Relaxed structures from a DFT study of CCHC adsorbed on Ru(0001) precovered with 3.9 CO per nm²

They can include metastable forms and reference structures, such as a clean host or a free molecule. Learned potentials proposed many of the starting structures, and made any amorphous part.

A slab (C7HO4Ru64), relaxed in rev-vdW-DF2 with the first 32 atoms held:
76
Lattice="10.8425 0 0 -5.4212 9.3898 0 0 0 22.5" pbc="T T F"
Ru 0 1.565 6
Ru 2.711 1.565 6
Ru 5.421 1.565 6
Ru 8.132 1.565 6
Ru -1.355 3.912 6
Ru 1.355 3.912 6
Ru 4.066 3.912 6
Ru 6.777 3.912 6
Ru -2.711 6.26 6
Ru 0 6.26 6
Ru 2.711 6.26 6
Ru 5.421 6.26 6
Ru -4.066 8.607 6
Ru -1.355 8.607 6
Ru 1.355 8.607 6
Ru 4.066 8.607 6
Ru 1.355 0.783 8.138
Ru 4.066 0.783 8.138
Ru 6.777 0.783 8.138
Ru 9.487 0.783 8.138
Ru 0 3.13 8.138
Ru 2.711 3.13 8.138
Ru 5.421 3.13 8.138
Ru 8.132 3.13 8.138
Ru -1.355 5.477 8.138
Ru 1.355 5.477 8.138
Ru 4.066 5.477 8.138
Ru 6.777 5.477 8.138
Ru -2.711 7.825 8.138
Ru 0 7.825 8.138
Ru 2.711 7.825 8.138
Ru 5.421 7.825 8.138
Ru 0.027 1.567 10.227
Ru 8.117 1.587 10.223
Ru 5.436 6.26 10.24
Ru -1.334 8.616 10.248
Ru 2.715 1.565 10.257
Ru 5.416 1.569 10.262
Ru -1.332 3.904 10.312
Ru 1.36 3.911 10.282
Ru 4.078 3.902 10.257
Ru 6.771 3.915 10.266
Ru -2.707 6.246 10.255
Ru 0.003 6.254 10.291
Ru 2.708 6.272 10.273
Ru -4.07 8.605 10.277
Ru 1.374 8.589 10.28
Ru 4.067 8.569 10.253
Ru 4.028 0.813 12.32
Ru 9.426 0.829 12.269
Ru 2.756 3.11 12.318
Ru 5.422 3.135 12.318
Ru 8.08 3.157 12.32
Ru 6.776 5.469 12.322
Ru 0.036 7.817 12.327
Ru 1.396 0.767 12.385
Ru 6.732 0.808 12.426
Ru 4.065 5.435 12.428
Ru -1.35 5.464 12.374
Ru 1.34 5.513 12.386
Ru -2.691 7.824 12.432
Ru 5.466 7.797 12.39
Ru 2.705 7.831 12.454
Ru 0.011 3.134 12.552
C 4.197 8.683 13.645
C 0.006 1.384 13.67
C -0.018 4.525 13.965
C 6.48 0.847 14.299
C 4.025 5.322 14.32
C -2.69 7.821 14.328
C 9.877 0.541 14.353
O -0.011 4.826 15.109
H 9.257 0.901 15.181
O 6.347 0.864 15.451
O 3.996 5.258 15.475
O -2.697 7.822 15.484

A slab (C7HO4Ru64), relaxed in rev-vdW-DF2 with the first 32 atoms held:
76
Lattice="10.8425 0 0 -5.4212 9.3898 0 0 0 22.5" pbc="T T F"
Ru 0 1.565 6
Ru 2.711 1.565 6
Ru 5.421 1.565 6
Ru 8.132 1.565 6
Ru -1.355 3.912 6
Ru 1.355 3.912 6
Ru 4.066 3.912 6
Ru 6.777 3.912 6
Ru -2.711 6.26 6
Ru 0 6.26 6
Ru 2.711 6.26 6
Ru 5.421 6.26 6
Ru -4.066 8.607 6
Ru -1.355 8.607 6
Ru 1.355 8.607 6
Ru 4.066 8.607 6
Ru 1.355 0.783 8.138
Ru 4.066 0.783 8.138
Ru 6.777 0.783 8.138
Ru 9.487 0.783 8.138
Ru 0 3.13 8.138
Ru 2.711 3.13 8.138
Ru 5.421 3.13 8.138
Ru 8.132 3.13 8.138
Ru -1.355 5.477 8.138
Ru 1.355 5.477 8.138
Ru 4.066 5.477 8.138
Ru 6.777 5.477 8.138
Ru -2.711 7.825 8.138
Ru 0 7.825 8.138
Ru 2.711 7.825 8.138
Ru 5.421 7.825 8.138
Ru -0.023 1.586 10.232
Ru 2.749 1.586 10.242
Ru 8.122 1.573 10.248
Ru 0.021 6.261 10.249
Ru 5.43 1.564 10.263
Ru -1.354 3.909 10.251
Ru 1.371 3.903 10.306
Ru 4.058 3.911 10.281
Ru 6.805 3.91 10.257
Ru 2.719 6.245 10.279
Ru -2.722 6.253 10.25
Ru 5.426 6.268 10.293
Ru -4.072 8.571 10.262
Ru -1.352 8.601 10.292
Ru 1.364 8.615 10.268
Ru 4.093 8.59 10.268
Ru 1.297 0.824 12.255
Ru 6.747 0.774 12.322
Ru 8.142 3.141 12.319
Ru -0.02 3.156 12.314
Ru 1.375 5.429 12.335
Ru 4.071 5.475 12.344
Ru 6.777 5.453 12.318
Ru -0.007 7.845 12.324
Ru 4.132 0.738 12.398
Ru 9.454 0.822 12.42
Ru 5.465 3.156 12.437
Ru -2.64 7.803 12.396
Ru 2.722 7.796 12.436
Ru 2.711 3.139 12.46
Ru -1.353 5.487 12.461
Ru 5.44 7.823 12.464
C 2.709 1.409 13.637
C -3.92 8.683 13.643
C 1.756 0.552 14.336
C 9.288 1.107 14.281
C 5.589 3.168 14.329
C 2.593 7.574 14.313
C -1.366 5.472 14.351
H 1.139 0.904 15.17
O 9.211 1.264 15.428
O 5.657 3.169 15.483
O -1.374 5.455 15.508
O 2.519 7.444 15.461

A slab (C7HO4Ru64), relaxed in rev-vdW-DF2 with the first 32 atoms held:
76
Lattice="10.8425 0 0 -5.4212 9.3898 0 0 0 22.5" pbc="T T F"
Ru 0 1.565 6
Ru 2.711 1.565 6
Ru 5.421 1.565 6
Ru 8.132 1.565 6
Ru -1.355 3.912 6
Ru 1.355 3.912 6
Ru 4.066 3.912 6
Ru 6.777 3.912 6
Ru -2.711 6.26 6
Ru 0 6.26 6
Ru 2.711 6.26 6
Ru 5.421 6.26 6
Ru -4.066 8.607 6
Ru -1.355 8.607 6
Ru 1.355 8.607 6
Ru 4.066 8.607 6
Ru 1.355 0.783 8.138
Ru 4.066 0.783 8.138
Ru 6.777 0.783 8.138
Ru 9.487 0.783 8.138
Ru 0 3.13 8.138
Ru 2.711 3.13 8.138
Ru 5.421 3.13 8.138
Ru 8.132 3.13 8.138
Ru -1.355 5.477 8.138
Ru 1.355 5.477 8.138
Ru 4.066 5.477 8.138
Ru 6.777 5.477 8.138
Ru -2.711 7.825 8.138
Ru 0 7.825 8.138
Ru 2.711 7.825 8.138
Ru 5.421 7.825 8.138
Ru 0.037 1.58 10.247
Ru 2.729 1.553 10.235
Ru 8.117 1.585 10.227
Ru 4.064 8.571 10.247
Ru 5.409 1.572 10.251
Ru -1.332 3.906 10.323
Ru 1.343 3.916 10.269
Ru 4.084 3.909 10.257
Ru 6.782 3.911 10.28
Ru -2.702 6.244 10.251
Ru 0.006 6.251 10.28
Ru 2.724 6.265 10.291
Ru 5.416 6.26 10.268
Ru -4.069 8.609 10.272
Ru -1.335 8.62 10.254
Ru 1.372 8.586 10.278
Ru 4.035 0.784 12.319
Ru 9.419 0.8 12.264
Ru 5.434 3.155 12.316
Ru 4.079 5.447 12.325
Ru 1.367 5.51 12.342
Ru 6.735 5.482 12.322
Ru 0.024 7.789 12.325
Ru 1.383 0.766 12.375
Ru 6.724 0.802 12.425
Ru 2.741 3.149 12.429
Ru 8.069 3.133 12.366
Ru -1.343 5.488 12.399
Ru -2.699 7.818 12.432
Ru 5.471 7.79 12.389
Ru 2.688 7.803 12.461
Ru -0.002 3.101 12.56
C 4.176 8.641 13.642
C 0 1.328 13.674
C -1.297 3.971 13.865
C 9.854 0.501 14.349
C 6.462 0.806 14.297
C 2.815 3.211 14.322
C -2.699 7.808 14.328
O -1.593 3.958 15.021
H 9.231 0.869 15.172
O 6.322 0.803 15.448
O 2.853 3.246 15.477
O -2.706 7.807 15.484

A slab (C7HO4Ru64), relaxed in rev-vdW-DF2 with the first 32 atoms held:
76
Lattice="10.8425 0 0 -5.4212 9.3898 0 0 0 22.5" pbc="T T F"
Ru 0 1.565 6
Ru 2.711 1.565 6
Ru 5.421 1.565 6
Ru 8.132 1.565 6
Ru -1.355 3.912 6
Ru 1.355 3.912 6
Ru 4.066 3.912 6
Ru 6.777 3.912 6
Ru -2.711 6.26 6
Ru 0 6.26 6
Ru 2.711 6.26 6
Ru 5.421 6.26 6
Ru -4.066 8.607 6
Ru -1.355 8.607 6
Ru 1.355 8.607 6
Ru 4.066 8.607 6
Ru 1.355 0.783 8.138
Ru 4.066 0.783 8.138
Ru 6.777 0.783 8.138
Ru 9.487 0.783 8.138
Ru 0 3.13 8.138
Ru 2.711 3.13 8.138
Ru 5.421 3.13 8.138
Ru 8.132 3.13 8.138
Ru -1.355 5.477 8.138
Ru 1.355 5.477 8.138
Ru 4.066 5.477 8.138
Ru 6.777 5.477 8.138
Ru -2.711 7.825 8.138
Ru 0 7.825 8.138
Ru 2.711 7.825 8.138
Ru 5.421 7.825 8.138
Ru 0.044 1.583 10.233
Ru 8.117 1.587 10.247
Ru 2.702 6.254 10.238
Ru -1.349 8.613 10.249
Ru 2.723 1.557 10.273
Ru 5.431 1.566 10.272
Ru -1.372 3.908 10.286
Ru 1.382 3.929 10.25
Ru 4.067 3.901 10.258
Ru 6.789 3.9 10.296
Ru 0.008 6.237 10.255
Ru -2.7 6.252 10.27
Ru 5.442 6.27 10.264
Ru -4.081 8.603 10.291
Ru 1.369 8.606 10.273
Ru 4.082 8.563 10.268
Ru 1.398 0.823 12.319
Ru 4.087 0.816 12.331
Ru 9.558 0.836 12.262
Ru 2.732 3.099 12.32
Ru 5.395 3.137 12.325
Ru -1.382 5.461 12.333
Ru 1.373 5.504 12.32
Ru 6.793 5.467 12.333
Ru 6.73 0.758 12.392
Ru 0.055 3.179 12.434
Ru 4.072 5.444 12.436
Ru -2.741 7.837 12.437
Ru 0.017 7.818 12.438
Ru 2.681 7.809 12.379
Ru 8.133 3.155 12.466
Ru 5.394 7.838 12.455
C 8.125 1.438 13.642
C 3.919 8.716 13.655
C 9.083 0.585 14.343
C 0.176 3.357 14.312
C 4.037 5.336 14.327
C 0.206 7.8 14.324
C -3.034 7.928 14.307
H 9.7 0.943 15.175
O 0.235 3.451 15.466
O 4.015 5.278 15.482
O 0.318 7.795 15.475
O -3.185 7.984 15.455

A slab (C7HO4Ru64), relaxed in rev-vdW-DF2 with the first 32 atoms held:
76
Lattice="10.8425 0 0 -5.4212 9.3898 0 0 0 22.5" pbc="T T F"
Ru 0 1.565 6
Ru 2.711 1.565 6
Ru 5.421 1.565 6
Ru 8.132 1.565 6
Ru -1.355 3.912 6
Ru 1.355 3.912 6
Ru 4.066 3.912 6
Ru 6.777 3.912 6
Ru -2.711 6.26 6
Ru 0 6.26 6
Ru 2.711 6.26 6
Ru 5.421 6.26 6
Ru -4.066 8.607 6
Ru -1.355 8.607 6
Ru 1.355 8.607 6
Ru 4.066 8.607 6
Ru 1.355 0.783 8.138
Ru 4.066 0.783 8.138
Ru 6.777 0.783 8.138
Ru 9.487 0.783 8.138
Ru 0 3.13 8.138
Ru 2.711 3.13 8.138
Ru 5.421 3.13 8.138
Ru 8.132 3.13 8.138
Ru -1.355 5.477 8.138
Ru 1.355 5.477 8.138
Ru 4.066 5.477 8.138
Ru 6.777 5.477 8.138
Ru -2.711 7.825 8.138
Ru 0 7.825 8.138
Ru 2.711 7.825 8.138
Ru 5.421 7.825 8.138
Ru 0.028 1.578 10.239
Ru -2.7 6.259 10.232
Ru 2.722 1.554 10.269
Ru 5.428 1.571 10.258
Ru 8.104 1.585 10.256
Ru -1.375 3.915 10.291
Ru 1.359 3.919 10.271
Ru 4.071 3.909 10.26
Ru 6.788 3.888 10.264
Ru 0 6.238 10.252
Ru 2.726 6.253 10.26
Ru 5.408 6.268 10.265
Ru -4.066 8.58 10.295
Ru -1.367 8.61 10.254
Ru 1.368 8.604 10.268
Ru 4.077 8.563 10.258
Ru 4.096 0.814 12.317
Ru 9.539 0.811 12.273
Ru 2.71 3.125 12.314
Ru 5.378 3.13 12.325
Ru 4.046 5.432 12.328
Ru 1.397 5.487 12.318
Ru 6.739 0.756 12.39
Ru 1.39 0.85 12.366
Ru 0.069 3.127 12.364
Ru -1.364 5.482 12.39
Ru 6.752 5.457 12.421
Ru -2.711 7.812 12.387
Ru -0.014 7.812 12.424
Ru 2.673 7.798 12.389
Ru 8.135 3.109 12.556
Ru 5.405 7.832 12.552
C 8.111 1.372 13.683
C 3.896 8.678 13.681
C -1.318 3.953 13.843
C -4.008 8.605 13.839
C 6.604 5.364 14.314
C -0.062 7.809 14.32
C 9.094 0.549 14.369
O -1.092 3.957 15.015
O -3.898 8.822 15.007
H 9.736 0.919 15.177
O 6.527 5.316 15.465
O -0.081 7.813 15.475
